Relaxed structures from a DFT study of these cases:
- a single Pt adatom on bare TiN(111), ending in Ti
- a 2-atom Pt cluster on bare TiN(111), ending in Ti
- a 3-atom Pt cluster on bare TiN(111), ending in Ti
- a 4-atom Pt cluster on bare TiN(111), ending in Ti
- a 5-atom Pt cluster on bare TiN(111), ending in Ti
- a 6-atom Pt cluster on bare TiN(111), ending in Ti

They can include metastable forms and reference structures, such as a clean host or a free molecule. Learned potentials proposed many of the starting structures, and made any amorphous part.

A slab (N36O12Pt5Ti48, net moment 0.8 μB), relaxed in r2SCAN+rVV10 with the first 48 atoms held:
101
Lattice="10.3475 0 0 -5.1737 8.9612 0 0 0 26.7" pbc="T T F"
O 1.725 0 2
O 6.898 0 2
O -0.862 1.494 2
O 4.311 1.494 2
O 1.725 2.987 2
O 6.898 2.987 2
O -0.862 4.481 2
O 4.311 4.481 2
O -3.449 5.974 2
O 1.725 5.974 2
O -0.862 7.468 2
O 4.311 7.468 2
Ti 3.449 0 2.95
Ti 8.623 0 2.95
Ti 0.862 1.494 2.95
Ti 6.036 1.494 2.95
Ti -1.725 2.987 2.95
Ti 3.449 2.987 2.95
Ti 0.862 4.481 2.95
Ti 6.036 4.481 2.95
Ti -1.725 5.974 2.95
Ti 3.449 5.974 2.95
Ti -4.312 7.468 2.95
Ti 0.862 7.468 2.95
N 0 0 4.17
N 5.174 0 4.17
N 2.587 1.494 4.17
N 7.761 1.494 4.17
N 0 2.987 4.17
N 5.174 2.987 4.17
N -2.587 4.481 4.17
N 2.587 4.481 4.17
N 0 5.974 4.17
N 5.174 5.974 4.17
N -2.587 7.468 4.17
N 2.587 7.468 4.17
Ti 1.725 0 5.389
Ti 6.898 0 5.389
Ti -0.862 1.494 5.389
Ti 4.311 1.494 5.389
Ti 1.725 2.987 5.389
Ti 6.898 2.987 5.389
Ti -0.862 4.481 5.389
Ti 4.311 4.481 5.389
Ti -3.449 5.974 5.389
Ti 1.725 5.974 5.389
Ti -0.862 7.468 5.389
Ti 4.311 7.468 5.389
N 8.62 0.006 6.624
N 0.86 1.495 6.619
N 6.038 1.493 6.629
N 3.456 2.986 6.625
N 8.622 2.985 6.628
N 0.862 4.476 6.62
N 6.036 4.48 6.628
N -1.727 5.968 6.625
N 3.45 5.976 6.62
N 0.862 7.47 6.619
N 6.034 7.468 6.62
N -1.721 8.959 6.62
Ti 2.593 1.481 7.841
Ti 2.588 4.486 7.849
Ti 0.008 5.963 7.841
Ti -2.592 7.47 7.849
Ti 5.178 0.004 7.865
Ti 7.757 1.5 7.867
Ti -0.005 2.985 7.865
Ti 5.187 2.972 7.865
Ti 7.767 4.462 7.865
Ti 5.17 5.982 7.858
Ti 2.59 7.46 7.856
Ti -5.169 8.955 7.856
N 6.898 0.007 9.085
N 4.327 1.488 9.087
N 9.479 1.498 9.085
N 1.729 2.988 9.062
N 6.904 2.977 9.086
N -0.865 4.465 9.087
N 4.316 4.479 9.069
N 1.733 5.977 9.061
N 6.898 5.97 9.069
N -0.865 7.465 9.062
N 4.3 7.487 9.077
N -3.456 8.956 9.061
Ti 3.423 0.002 10.213
Ti 8.615 0.015 10.215
Ti 0.86 1.505 10.218
Ti 3.442 3.005 10.235
Ti 0.874 4.505 10.213
Ti 6.036 4.48 10.244
Ti -1.736 5.989 10.235
Ti 3.447 5.989 10.217
Ti 0.854 7.475 10.218
Ti 6.025 7.477 10.217
Ti 6.025 1.49 10.261
Ti -1.715 2.995 10.261
Pt 0.23 2.989 12.052
Pt 2.728 4.455 12.102
Pt 5.226 5.883 12.093
Pt -2.636 7.333 12.102
Pt -0.117 8.763 12.053

A slab (N36O12Pt5Ti48), relaxed in RPBE with the first 48 atoms held:
101
Lattice="10.3475 0 0 -5.1737 8.9612 0 0 0 26.7" pbc="T T F"
O 1.725 0 2
O 6.898 0 2
O -0.862 1.494 2
O 4.311 1.494 2
O 1.725 2.987 2
O 6.898 2.987 2
O -0.862 4.481 2
O 4.311 4.481 2
O -3.449 5.974 2
O 1.725 5.974 2
O -0.862 7.468 2
O 4.311 7.468 2
Ti 3.449 0 2.95
Ti 8.623 0 2.95
Ti 0.862 1.494 2.95
Ti 6.036 1.494 2.95
Ti -1.725 2.987 2.95
Ti 3.449 2.987 2.95
Ti 0.862 4.481 2.95
Ti 6.036 4.481 2.95
Ti -1.725 5.974 2.95
Ti 3.449 5.974 2.95
Ti -4.312 7.468 2.95
Ti 0.862 7.468 2.95
N 0 0 4.17
N 5.174 0 4.17
N 2.587 1.494 4.17
N 7.761 1.494 4.17
N 0 2.987 4.17
N 5.174 2.987 4.17
N -2.587 4.481 4.17
N 2.587 4.481 4.17
N 0 5.974 4.17
N 5.174 5.974 4.17
N -2.587 7.468 4.17
N 2.587 7.468 4.17
Ti 1.725 0 5.389
Ti 6.898 0 5.389
Ti -0.862 1.494 5.389
Ti 4.311 1.494 5.389
Ti 1.725 2.987 5.389
Ti 6.898 2.987 5.389
Ti -0.862 4.481 5.389
Ti 4.311 4.481 5.389
Ti -3.449 5.974 5.389
Ti 1.725 5.974 5.389
Ti -0.862 7.468 5.389
Ti 4.311 7.468 5.389
N 8.621 0.004 6.659
N 0.862 1.494 6.655
N 6.038 1.493 6.662
N 3.454 2.987 6.659
N 8.623 2.986 6.662
N 0.862 4.477 6.657
N 6.036 4.481 6.661
N -1.726 5.969 6.659
N 3.45 5.975 6.656
N 0.863 7.468 6.655
N 6.035 7.467 6.656
N -1.721 8.96 6.657
Ti 5.179 0.002 7.92
Ti 2.595 1.481 7.903
Ti 7.758 1.499 7.92
Ti -0.004 2.984 7.92
Ti 5.186 2.976 7.919
Ti 2.585 4.487 7.906
Ti 7.765 4.465 7.919
Ti 0.007 5.961 7.903
Ti 5.168 5.985 7.916
Ti -2.591 7.472 7.906
Ti 2.59 7.458 7.913
Ti -5.166 8.954 7.913
N 1.728 2.986 9.146
N 4.315 4.478 9.149
N 1.729 5.976 9.148
N 6.899 5.97 9.149
N -0.862 7.464 9.145
N -3.453 8.958 9.148
N 6.901 0.006 9.164
N 4.323 1.493 9.165
N 9.479 1.494 9.163
N 6.903 2.979 9.17
N -0.868 4.471 9.164
N 4.301 7.485 9.162
Ti 8.617 0.011 10.3
Ti 0.854 1.508 10.309
Ti 6.02 1.482 10.334
Ti -1.707 2.995 10.333
Ti 3.436 3.014 10.328
Ti 0.872 4.487 10.31
Ti 6.03 4.491 10.331
Ti -1.74 5.998 10.328
Ti 3.45 5.975 10.315
Ti -4.312 7.468 10.315
Ti 0.855 7.482 10.31
Ti -1.735 8.957 10.31
Pt 0.19 2.964 12.212
Pt -0.079 8.783 12.212
Pt 2.716 4.444 12.265
Pt 5.231 5.873 12.254
Pt -2.621 7.335 12.265

A slab (N36O12Pt5Ti48, net moment 3.8 μB), relaxed in r2SCAN+rVV10 with the first 48 atoms held:
101
Lattice="10.3475 0 0 -5.1737 8.9612 0 0 0 26.7" pbc="T T F"
O 1.725 0 2
O 6.898 0 2
O -0.862 1.494 2
O 4.311 1.494 2
O 1.725 2.987 2
O 6.898 2.987 2
O -0.862 4.481 2
O 4.311 4.481 2
O -3.449 5.974 2
O 1.725 5.974 2
O -0.862 7.468 2
O 4.311 7.468 2
Ti 3.449 0 2.95
Ti 8.623 0 2.95
Ti 0.862 1.494 2.95
Ti 6.036 1.494 2.95
Ti -1.725 2.987 2.95
Ti 3.449 2.987 2.95
Ti 0.862 4.481 2.95
Ti 6.036 4.481 2.95
Ti -1.725 5.974 2.95
Ti 3.449 5.974 2.95
Ti -4.312 7.468 2.95
Ti 0.862 7.468 2.95
N 0 0 4.17
N 5.174 0 4.17
N 2.587 1.494 4.17
N 7.761 1.494 4.17
N 0 2.987 4.17
N 5.174 2.987 4.17
N -2.587 4.481 4.17
N 2.587 4.481 4.17
N 0 5.974 4.17
N 5.174 5.974 4.17
N -2.587 7.468 4.17
N 2.587 7.468 4.17
Ti 1.725 0 5.389
Ti 6.898 0 5.389
Ti -0.862 1.494 5.389
Ti 4.311 1.494 5.389
Ti 1.725 2.987 5.389
Ti 6.898 2.987 5.389
Ti -0.862 4.481 5.389
Ti 4.311 4.481 5.389
Ti -3.449 5.974 5.389
Ti 1.725 5.974 5.389
Ti -0.862 7.468 5.389
Ti 4.311 7.468 5.389
N 8.623 0.002 6.621
N 0.863 1.488 6.616
N 6.032 1.495 6.625
N -1.726 2.988 6.619
N 3.446 2.987 6.624
N 0.868 4.487 6.617
N 6.033 4.475 6.627
N -1.719 5.974 6.623
N 3.454 5.981 6.626
N 0.864 7.478 6.626
N 6.037 7.463 6.626
N -1.73 8.954 6.629
Ti 0.015 2.993 7.832
Ti 7.757 4.483 7.842
Ti 5.17 0.009 7.862
Ti 2.587 1.492 7.854
Ti 7.745 1.497 7.855
Ti 5.161 2.983 7.864
Ti 2.595 4.488 7.853
Ti 0.012 5.989 7.864
Ti 5.179 5.97 7.871
Ti -2.595 7.451 7.863
Ti 2.582 7.474 7.853
Ti 5.18 8.947 7.857
N 6.883 0.012 9.086
N 4.286 1.488 9.082
N 9.482 1.494 9.056
N 1.741 2.99 9.06
N 6.882 2.979 9.073
N -0.852 4.495 9.056
N 4.317 4.481 9.089
N 1.739 5.996 9.079
N 6.887 5.956 9.076
N -0.859 7.47 9.086
N 4.327 7.459 9.081
N -3.442 8.949 9.077
Ti 8.629 0.014 10.246
Ti 0.85 1.506 10.229
Ti 6.056 1.487 10.243
Ti -1.715 2.978 10.244
Ti 3.441 2.978 10.2
Ti 0.855 4.468 10.204
Ti 6.06 4.472 10.2
Ti -1.717 5.968 10.223
Ti 3.454 5.984 10.197
Ti -1.731 8.958 10.213
Ti 0.862 7.446 10.257
Ti -4.313 7.502 10.254
Pt -0.101 5.841 12.046
Pt -0.043 0.165 12.107
Pt 7.813 1.53 12.09
Pt -0.043 2.961 12.152
Pt 9.419 1.514 14.178

A slab (N36O12Pt5Ti48), relaxed in RPBE with the first 48 atoms held:
101
Lattice="10.3475 0 0 -5.1737 8.9612 0 0 0 26.7" pbc="T T F"
O 1.725 0 2
O 6.898 0 2
O -0.862 1.494 2
O 4.311 1.494 2
O 1.725 2.987 2
O 6.898 2.987 2
O -0.862 4.481 2
O 4.311 4.481 2
O -3.449 5.974 2
O 1.725 5.974 2
O -0.862 7.468 2
O 4.311 7.468 2
Ti 3.449 0 2.95
Ti 8.623 0 2.95
Ti 0.862 1.494 2.95
Ti 6.036 1.494 2.95
Ti -1.725 2.987 2.95
Ti 3.449 2.987 2.95
Ti 0.862 4.481 2.95
Ti 6.036 4.481 2.95
Ti -1.725 5.974 2.95
Ti 3.449 5.974 2.95
Ti -4.312 7.468 2.95
Ti 0.862 7.468 2.95
N 0 0 4.17
N 5.174 0 4.17
N 2.587 1.494 4.17
N 7.761 1.494 4.17
N 0 2.987 4.17
N 5.174 2.987 4.17
N -2.587 4.481 4.17
N 2.587 4.481 4.17
N 0 5.974 4.17
N 5.174 5.974 4.17
N -2.587 7.468 4.17
N 2.587 7.468 4.17
Ti 1.725 0 5.389
Ti 6.898 0 5.389
Ti -0.862 1.494 5.389
Ti 4.311 1.494 5.389
Ti 1.725 2.987 5.389
Ti 6.898 2.987 5.389
Ti -0.862 4.481 5.389
Ti 4.311 4.481 5.389
Ti -3.449 5.974 5.389
Ti 1.725 5.974 5.389
Ti -0.862 7.468 5.389
Ti 4.311 7.468 5.389
N 8.624 0.002 6.657
N 0.863 1.49 6.652
N 6.032 1.496 6.66
N -1.725 2.988 6.654
N 3.445 2.988 6.658
N 0.867 4.486 6.653
N 6.035 4.472 6.66
N -1.718 5.972 6.658
N 3.455 5.982 6.659
N 0.863 7.478 6.66
N 6.036 7.463 6.66
N -1.73 8.954 6.661
Ti 5.165 0.012 7.92
Ti 2.587 1.491 7.908
Ti 7.747 1.498 7.915
Ti 0.015 2.993 7.897
Ti 5.158 2.982 7.921
Ti -2.587 4.482 7.905
Ti 2.595 4.491 7.909
Ti 0.017 5.988 7.92
Ti 5.179 5.964 7.922
Ti -2.592 7.446 7.919
Ti 2.583 7.474 7.909
Ti 5.179 8.948 7.918
N 9.484 1.493 9.132
N 1.743 2.991 9.143
N -0.855 4.491 9.136
N 6.885 0.012 9.163
N 4.28 1.491 9.165
N 6.884 2.983 9.155
N 4.314 4.481 9.169
N 6.893 5.949 9.163
N 1.748 5.997 9.165
N -0.861 7.476 9.161
N 4.323 7.456 9.159
N -3.44 8.947 9.154
Ti 8.632 0.026 10.35
Ti 0.842 1.504 10.329
Ti 6.048 1.488 10.332
Ti -1.704 2.96 10.347
Ti 3.438 2.986 10.28
Ti 0.846 4.479 10.303
Ti 6.049 4.47 10.287
Ti -1.699 5.97 10.317
Ti 3.466 5.989 10.289
Ti 0.853 7.45 10.347
Ti -4.315 7.49 10.338
Ti -1.737 8.959 10.303
Pt 7.785 1.524 12.246
Pt -0.096 5.878 12.209
Pt -0.021 0.121 12.256
Pt -0.02 2.953 12.314
Pt 9.414 1.477 14.369

A slab (N36O12Pt6Ti48), relaxed in PBEsol with the first 48 atoms held:
102
Lattice="10.3475 0 0 -5.1737 8.9612 0 0 0 26.7" pbc="T T F"
O 1.725 0 2
O 6.898 0 2
O -0.862 1.494 2
O 4.311 1.494 2
O 1.725 2.987 2
O 6.898 2.987 2
O -0.862 4.481 2
O 4.311 4.481 2
O -3.449 5.974 2
O 1.725 5.974 2
O -0.862 7.468 2
O 4.311 7.468 2
Ti 3.449 0 2.95
Ti 8.623 0 2.95
Ti 0.862 1.494 2.95
Ti 6.036 1.494 2.95
Ti -1.725 2.987 2.95
Ti 3.449 2.987 2.95
Ti 0.862 4.481 2.95
Ti 6.036 4.481 2.95
Ti -1.725 5.974 2.95
Ti 3.449 5.974 2.95
Ti -4.312 7.468 2.95
Ti 0.862 7.468 2.95
N 0 0 4.17
N 5.174 0 4.17
N 2.587 1.494 4.17
N 7.761 1.494 4.17
N 0 2.987 4.17
N 5.174 2.987 4.17
N -2.587 4.481 4.17
N 2.587 4.481 4.17
N 0 5.974 4.17
N 5.174 5.974 4.17
N -2.587 7.468 4.17
N 2.587 7.468 4.17
Ti 1.725 0 5.389
Ti 6.898 0 5.389
Ti -0.862 1.494 5.389
Ti 4.311 1.494 5.389
Ti 1.725 2.987 5.389
Ti 6.898 2.987 5.389
Ti -0.862 4.481 5.389
Ti 4.311 4.481 5.389
Ti -3.449 5.974 5.389
Ti 1.725 5.974 5.389
Ti -0.862 7.468 5.389
Ti 4.311 7.468 5.389
N 3.455 0.006 6.611
N 8.621 0.003 6.618
N 0.866 1.493 6.612
N 6.04 1.5 6.613
N -1.722 2.984 6.614
N 3.448 2.99 6.615
N 0.865 4.478 6.613
N 6.034 4.48 6.607
N -1.721 5.974 6.607
N 3.443 5.977 6.616
N 0.865 7.473 6.614
N 6.033 7.471 6.603
Ti 5.188 0.016 7.839
Ti 2.58 1.49 7.839
Ti 0.014 2.981 7.841
Ti 5.181 2.983 7.841
Ti 2.564 4.482 7.846
Ti 7.748 4.48 7.826
Ti 0.018 5.968 7.831
Ti 5.179 5.972 7.823
Ti -2.599 7.467 7.818
Ti 2.572 7.474 7.846
Ti -5.165 8.958 7.834
Ti 7.744 1.495 7.851
N -0.863 1.504 9.04
N -0.854 4.486 9.011
N 4.303 4.485 9.046
N -3.44 5.977 9.033
N -0.85 7.483 8.988
N 4.305 7.476 9.048
N 6.894 0.015 9.078
N 4.318 1.496 9.063
N 1.712 2.982 9.074
N 6.897 2.982 9.066
N 1.715 5.969 9.076
N -3.439 8.95 9.052
Ti -1.703 6.009 10.148
Ti 6.036 7.457 10.149
Ti 8.651 0.033 10.202
Ti 0.866 1.471 10.18
Ti 6.028 1.538 10.211
Ti -1.701 3.041 10.191
Ti 3.468 2.985 10.165
Ti 0.851 4.471 10.21
Ti 6.032 4.501 10.154
Ti 3.472 5.989 10.182
Ti 0.87 7.489 10.161
Ti -1.702 8.939 10.17
Pt 5.053 3.126 12.03
Pt -0.72 7.557 12.029
Pt -0.369 2.279 12.124
Pt -0.711 4.87 12.106
Pt 5.073 5.904 12.062
Pt 5.007 8.605 12.088

A slab (N36O12Pt6Ti48), relaxed in PBEsol with the first 48 atoms held:
102
Lattice="10.3475 0 0 -5.1737 8.9612 0 0 0 26.7" pbc="T T F"
O 1.725 0 2
O 6.898 0 2
O -0.862 1.494 2
O 4.311 1.494 2
O 1.725 2.987 2
O 6.898 2.987 2
O -0.862 4.481 2
O 4.311 4.481 2
O -3.449 5.974 2
O 1.725 5.974 2
O -0.862 7.468 2
O 4.311 7.468 2
Ti 3.449 0 2.95
Ti 8.623 0 2.95
Ti 0.862 1.494 2.95
Ti 6.036 1.494 2.95
Ti -1.725 2.987 2.95
Ti 3.449 2.987 2.95
Ti 0.862 4.481 2.95
Ti 6.036 4.481 2.95
Ti -1.725 5.974 2.95
Ti 3.449 5.974 2.95
Ti -4.312 7.468 2.95
Ti 0.862 7.468 2.95
N 0 0 4.17
N 5.174 0 4.17
N 2.587 1.494 4.17
N 7.761 1.494 4.17
N 0 2.987 4.17
N 5.174 2.987 4.17
N -2.587 4.481 4.17
N 2.587 4.481 4.17
N 0 5.974 4.17
N 5.174 5.974 4.17
N -2.587 7.468 4.17
N 2.587 7.468 4.17
Ti 1.725 0 5.389
Ti 6.898 0 5.389
Ti -0.862 1.494 5.389
Ti 4.311 1.494 5.389
Ti 1.725 2.987 5.389
Ti 6.898 2.987 5.389
Ti -0.862 4.481 5.389
Ti 4.311 4.481 5.389
Ti -3.449 5.974 5.389
Ti 1.725 5.974 5.389
Ti -0.862 7.468 5.389
Ti 4.311 7.468 5.389
N 3.454 0.006 6.609
N 8.623 0 6.616
N 0.866 1.488 6.615
N 6.039 1.5 6.615
N -1.719 2.982 6.608
N 3.449 2.987 6.616
N 0.864 4.473 6.609
N 6.028 4.482 6.608
N -1.725 5.974 6.607
N 3.442 5.974 6.615
N 0.864 7.475 6.609
N 6.029 7.466 6.608
Ti 5.183 0.016 7.843
Ti 2.588 1.49 7.843
Ti 7.762 1.496 7.843
Ti 0.009 2.971 7.843
Ti 5.175 2.989 7.843
Ti 2.583 4.481 7.842
Ti 7.755 4.471 7.811
Ti 0.011 5.974 7.812
Ti 5.155 5.974 7.843
Ti -2.593 7.477 7.811
Ti 2.583 7.467 7.843
Ti -5.172 8.958 7.842
N -0.854 4.467 9.02
N 6.882 5.974 9.02
N -0.854 7.482 9.02
N 1.717 0.013 9.051
N 6.911 0.013 9.067
N 4.316 1.512 9.067
N 9.49 1.476 9.066
N 1.737 2.974 9.066
N 6.891 2.974 9.051
N 4.294 4.476 9.066
N 1.74 5.974 9.052
N 4.294 7.472 9.066
Ti -1.724 5.975 10.143
Ti 8.624 0 10.166
Ti 0.844 1.526 10.2
Ti 6.018 1.462 10.2
Ti -1.727 3.003 10.169
Ti 3.449 2.988 10.166
Ti 0.849 4.491 10.17
Ti 6.051 4.487 10.169
Ti 3.486 5.974 10.199
Ti -4.296 7.462 10.17
Ti 0.849 7.458 10.17
Ti -1.727 8.945 10.17
Pt -0.115 3.184 12.03
Pt 5.402 5.974 12.03
Pt -0.117 8.759 12.031
Pt -2.551 4.543 12.104
Pt -0.076 5.972 12.106
Pt -2.552 7.402 12.106

A slab (N36O12Pt6Ti48), relaxed in PBEsol with the first 48 atoms held:
102
Lattice="10.3475 0 0 -5.1737 8.9612 0 0 0 26.7" pbc="T T F"
O 1.725 0 2
O 6.898 0 2
O -0.862 1.494 2
O 4.311 1.494 2
O 1.725 2.987 2
O 6.898 2.987 2
O -0.862 4.481 2
O 4.311 4.481 2
O -3.449 5.974 2
O 1.725 5.974 2
O -0.862 7.468 2
O 4.311 7.468 2
Ti 3.449 0 2.95
Ti 8.623 0 2.95
Ti 0.862 1.494 2.95
Ti 6.036 1.494 2.95
Ti -1.725 2.987 2.95
Ti 3.449 2.987 2.95
Ti 0.862 4.481 2.95
Ti 6.036 4.481 2.95
Ti -1.725 5.974 2.95
Ti 3.449 5.974 2.95
Ti -4.312 7.468 2.95
Ti 0.862 7.468 2.95
N 0 0 4.17
N 5.174 0 4.17
N 2.587 1.494 4.17
N 7.761 1.494 4.17
N 0 2.987 4.17
N 5.174 2.987 4.17
N -2.587 4.481 4.17
N 2.587 4.481 4.17
N 0 5.974 4.17
N 5.174 5.974 4.17
N -2.587 7.468 4.17
N 2.587 7.468 4.17
Ti 1.725 0 5.389
Ti 6.898 0 5.389
Ti -0.862 1.494 5.389
Ti 4.311 1.494 5.389
Ti 1.725 2.987 5.389
Ti 6.898 2.987 5.389
Ti -0.862 4.481 5.389
Ti 4.311 4.481 5.389
Ti -3.449 5.974 5.389
Ti 1.725 5.974 5.389
Ti -0.862 7.468 5.389
Ti 4.311 7.468 5.389
N 3.45 0.003 6.606
N 8.62 0.001 6.612
N 0.857 1.5 6.614
N 6.041 1.491 6.608
N 3.452 2.987 6.602
N 8.619 2.987 6.62
N 0.857 4.474 6.614
N 6.041 4.483 6.608
N -1.727 5.974 6.612
N 3.45 5.972 6.606
N -4.315 7.48 6.611
N 0.859 7.456 6.611
Ti 10.323 0.021 7.839
Ti 2.592 1.5 7.824
Ti 7.767 1.483 7.838
Ti 5.179 2.987 7.835
Ti -2.581 4.491 7.838
Ti 2.592 4.475 7.825
Ti -0.025 5.953 7.839
Ti 5.172 5.983 7.825
Ti -2.579 7.473 7.83
Ti 2.594 7.462 7.83
Ti -0.002 8.953 7.825
Ti -0.019 2.987 7.859
N 1.715 0.007 9.032
N 4.334 1.494 9.039
N 6.899 2.987 9.041
N 4.334 4.48 9.039
N -3.439 5.99 9.05
N 1.715 5.967 9.032
N 1.735 8.946 9.049
N 9.466 1.508 9.087
N 1.711 2.987 9.057
N -0.881 4.467 9.087
N -0.868 7.456 9.052
N 4.306 7.48 9.052
Ti 3.421 0.026 10.164
Ti 0.905 1.494 10.192
Ti 6.029 1.517 10.181
Ti 3.481 2.987 10.181
Ti 8.593 2.987 10.159
Ti 0.905 4.481 10.192
Ti 6.03 4.458 10.18
Ti 3.421 5.949 10.164
Ti -1.743 6.017 10.184
Ti -4.28 7.472 10.159
Ti 0.894 7.464 10.159
Ti 3.431 8.918 10.185
Pt 5.32 2.987 12.045
Pt 2.493 7.367 11.996
Pt -2.679 7.567 11.996
Pt 2.582 1.508 12.077
Pt 2.582 4.468 12.077
Pt 3.583 2.988 13.931

A slab (N36O12Pt6Ti48, net moment 1.3 μB), relaxed in r2SCAN+rVV10 with the first 48 atoms held:
102
Lattice="10.3475 0 0 -5.1737 8.9612 0 0 0 26.7" pbc="T T F"
O 1.725 0 2
O 6.898 0 2
O -0.862 1.494 2
O 4.311 1.494 2
O 1.725 2.987 2
O 6.898 2.987 2
O -0.862 4.481 2
O 4.311 4.481 2
O -3.449 5.974 2
O 1.725 5.974 2
O -0.862 7.468 2
O 4.311 7.468 2
Ti 3.449 0 2.95
Ti 8.623 0 2.95
Ti 0.862 1.494 2.95
Ti 6.036 1.494 2.95
Ti -1.725 2.987 2.95
Ti 3.449 2.987 2.95
Ti 0.862 4.481 2.95
Ti 6.036 4.481 2.95
Ti -1.725 5.974 2.95
Ti 3.449 5.974 2.95
Ti -4.312 7.468 2.95
Ti 0.862 7.468 2.95
N 0 0 4.17
N 5.174 0 4.17
N 2.587 1.494 4.17
N 7.761 1.494 4.17
N 0 2.987 4.17
N 5.174 2.987 4.17
N -2.587 4.481 4.17
N 2.587 4.481 4.17
N 0 5.974 4.17
N 5.174 5.974 4.17
N -2.587 7.468 4.17
N 2.587 7.468 4.17
Ti 1.725 0 5.389
Ti 6.898 0 5.389
Ti -0.862 1.494 5.389
Ti 4.311 1.494 5.389
Ti 1.725 2.987 5.389
Ti 6.898 2.987 5.389
Ti -0.862 4.481 5.389
Ti 4.311 4.481 5.389
Ti -3.449 5.974 5.389
Ti 1.725 5.974 5.389
Ti -0.862 7.468 5.389
Ti 4.311 7.468 5.389
N 3.454 0.005 6.62
N 8.623 0 6.628
N 0.865 1.49 6.626
N 6.038 1.498 6.626
N -1.72 2.983 6.62
N 3.449 2.987 6.628
N 0.864 4.475 6.62
N 6.03 4.482 6.62
N -1.724 5.974 6.621
N 3.445 5.974 6.626
N 0.864 7.474 6.62
N 6.03 7.466 6.62
Ti 7.756 4.473 7.835
Ti 0.009 5.974 7.835
Ti -2.591 7.476 7.835
Ti 0.003 0 7.861
Ti 5.18 0.011 7.865
Ti 2.586 1.491 7.861
Ti 7.76 1.496 7.861
Ti 0.006 2.976 7.865
Ti 5.176 2.988 7.861
Ti 2.585 4.483 7.861
Ti 5.161 5.974 7.865
Ti 2.585 7.466 7.861
N 1.72 0.007 9.07
N 6.909 0.017 9.087
N -0.853 1.476 9.087
N 4.321 1.511 9.087
N 1.735 2.971 9.087
N 6.894 2.98 9.07
N -0.853 4.464 9.055
N 4.292 4.48 9.086
N 1.733 5.974 9.07
N 6.879 5.974 9.054
N -0.853 7.484 9.055
N 4.292 7.469 9.086
Ti 3.44 0.002 10.224
Ti 8.623 0 10.222
Ti 3.449 2.987 10.222
Ti 8.613 2.986 10.224
Ti 0.868 4.488 10.224
Ti 6.039 4.472 10.224
Ti -1.725 5.974 10.195
Ti -4.308 7.477 10.224
Ti 0.868 7.46 10.224
Ti 0.857 1.502 10.255
Ti 6.031 1.485 10.255
Ti 3.459 5.974 10.254
Pt -0.093 3.149 12.064
Pt -2.563 4.523 12.143
Pt -0.051 5.974 12.143
Pt 5.36 5.974 12.064
Pt -2.562 7.425 12.143
Pt -0.094 8.8 12.064

A slab (N36O12Pt6Ti48), relaxed in RPBE with the first 48 atoms held:
102
Lattice="10.3475 0 0 -5.1737 8.9612 0 0 0 26.7" pbc="T T F"
O 1.725 0 2
O 6.898 0 2
O -0.862 1.494 2
O 4.311 1.494 2
O 1.725 2.987 2
O 6.898 2.987 2
O -0.862 4.481 2
O 4.311 4.481 2
O -3.449 5.974 2
O 1.725 5.974 2
O -0.862 7.468 2
O 4.311 7.468 2
Ti 3.449 0 2.95
Ti 8.623 0 2.95
Ti 0.862 1.494 2.95
Ti 6.036 1.494 2.95
Ti -1.725 2.987 2.95
Ti 3.449 2.987 2.95
Ti 0.862 4.481 2.95
Ti 6.036 4.481 2.95
Ti -1.725 5.974 2.95
Ti 3.449 5.974 2.95
Ti -4.312 7.468 2.95
Ti 0.862 7.468 2.95
N 0 0 4.17
N 5.174 0 4.17
N 2.587 1.494 4.17
N 7.761 1.494 4.17
N 0 2.987 4.17
N 5.174 2.987 4.17
N -2.587 4.481 4.17
N 2.587 4.481 4.17
N 0 5.974 4.17
N 5.174 5.974 4.17
N -2.587 7.468 4.17
N 2.587 7.468 4.17
Ti 1.725 0 5.389
Ti 6.898 0 5.389
Ti -0.862 1.494 5.389
Ti 4.311 1.494 5.389
Ti 1.725 2.987 5.389
Ti 6.898 2.987 5.389
Ti -0.862 4.481 5.389
Ti 4.311 4.481 5.389
Ti -3.449 5.974 5.389
Ti 1.725 5.974 5.389
Ti -0.862 7.468 5.389
Ti 4.311 7.468 5.389
N 3.453 0.003 6.656
N 8.623 0 6.662
N 0.865 1.49 6.66
N 6.038 1.498 6.66
N -1.72 2.985 6.656
N 3.449 2.987 6.662
N 0.862 4.476 6.656
N 6.032 4.483 6.656
N -1.724 5.974 6.658
N 3.444 5.974 6.66
N 0.862 7.473 6.656
N 6.032 7.465 6.656
Ti 5.181 0.013 7.923
Ti 2.588 1.489 7.915
Ti 7.762 1.498 7.915
Ti 0.007 2.975 7.922
Ti 5.177 2.99 7.915
Ti 2.583 4.482 7.915
Ti 7.757 4.475 7.898
Ti 0.007 5.974 7.898
Ti 5.159 5.974 7.922
Ti -2.59 7.474 7.898
Ti 2.583 7.467 7.915
Ti -5.171 8.958 7.915
N -0.855 4.468 9.137
N 6.884 5.974 9.137
N -0.855 7.481 9.137
N 1.722 0.005 9.15
N 6.911 0.016 9.165
N 4.319 1.512 9.165
N 9.492 1.475 9.165
N 1.737 2.971 9.165
N 6.895 2.982 9.15
N 4.292 4.478 9.165
N 1.73 5.974 9.15
N 4.292 7.471 9.165
Ti 8.623 0 10.309
Ti 0.856 1.505 10.336
Ti 6.03 1.483 10.337
Ti -1.727 2.995 10.319
Ti 3.449 2.987 10.31
Ti 0.857 4.486 10.319
Ti 6.043 4.483 10.319
Ti -1.724 5.975 10.319
Ti 3.462 5.974 10.336
Ti -4.304 7.466 10.319
Ti 0.857 7.463 10.32
Ti -1.727 8.954 10.32
Pt -0.069 3.106 12.218
Pt 5.311 5.974 12.218
Pt -0.07 8.841 12.219
Pt -2.582 4.49 12.308
Pt -0.014 5.974 12.308
Pt -2.582 7.457 12.308
